Computed properties of Cr2Al3 (P4132)

The starting structure is a guess, made by putting other elements into another crystal's structure, and relaxing or resizing it with learned potentials.

Method
The geometry is from PBEsol (our DFT code, 420 eV cutoff) under symmetry constraints. Single-point runs followed with the hybrid HSE06 (our DFT code) and r2SCAN (VASP). Values from the machine-learned potential SevenNet-0 follow a separate relaxation.

Computing times, on virtual CPUs of a shared AMD EPYC server
Method | k-points | One run
PBEsol (our DFT code) | 5×5×5 | 29 s on 1 CPU
r2SCAN (VASP) | 5×5×5 | not given
mBEEF (VASP) | 5×5×5 | not given
r2SCAN-L (VASP) | 5×5×5 | not given
HSE06 (our DFT code) | 5×5×5 | 75 s on 6 CPUs
HSE12s (our DFT code) | 5×5×5 | 82 s on 6 CPUs
SevenNet-0 | n/a | under 1 s on 1 CPU
PBEsol+DMFT (w2dynamics) | 6×6×6 | not given
One run is the wall time to compute the 20-atom cell from scratch, at fixed geometry with those k-points, plus any analysis of its bands, orbitals and charges, which differs between methods. DMFT's k-points and times are for primitive cells, which can have fewer atoms, and one run covers its bands and all the iterations of its loop.

The properties listed below are for a state with no moment on Cr. HSE06 tends to make a metal's bands too wide and its moments too large, so a GGA is often nearer to measurement. The density of states is a broadened average over interpolated bands, and can be 20% or more from the value at the Fermi level itself. The k-mesh alone can make changes of about 3% in the density of states, so its trend here is hardly resolved.

Structure
data_Cr2Al3
_symmetry_space_group_name_H-M 'P4132'
_symmetry_Int_Tables_number 213
_cell_length_a 6.452
_cell_length_b 6.452
_cell_length_c 6.452
_cell_angle_alpha 90
_cell_angle_beta 90
_cell_angle_gamma 90
loop_
_atom_site_label
_atom_site_fract_x
_atom_site_fract_y
_atom_site_fract_z
Al1 0.125 0.2022 0.4522
Cr1 0.0678 0.0678 0.0678

Properties
Property | Method and value
Formation energy (eV/atom) | PBEsol gives −0.105, SevenNet-0 gives −0.169
Volume per atom (Å³) | PBEsol gives 13.43, SevenNet-0 gives 14.03
Bulk modulus (GPa) | PBEsol gives 158
Density of states within 0.4 eV of E_F (states/eV per atom) | PBEsol gives 0.80, HSE06 gives 0.52, r2SCAN gives 0.72
Shear modulus (GPa) | PBEsol gives 70
Debye temperature from elasticity (K) | PBEsol gives 549

It has no band gap in PBEsol, and the states at the Fermi level are mainly Cr d. It has none in HSE06 or HSE12s either. Dynamical mean-field theory (PBEsol+DMFT in w2dynamics; U = 4.5 eV and J = 0.7 eV on Cr d) describes the paramagnet at 600 K. Such results depend on U and J. The paramagnet is a Fermi liquid. It has a mass enhancement of 1.4 and no large unscreened d moment.

Stability
At 0 K, PBEsol finds no imaginary vibration at the zone centre, though SevenNet-0 finds it unstable, with imaginary vibration at the zone centre (down to 125i cm⁻¹).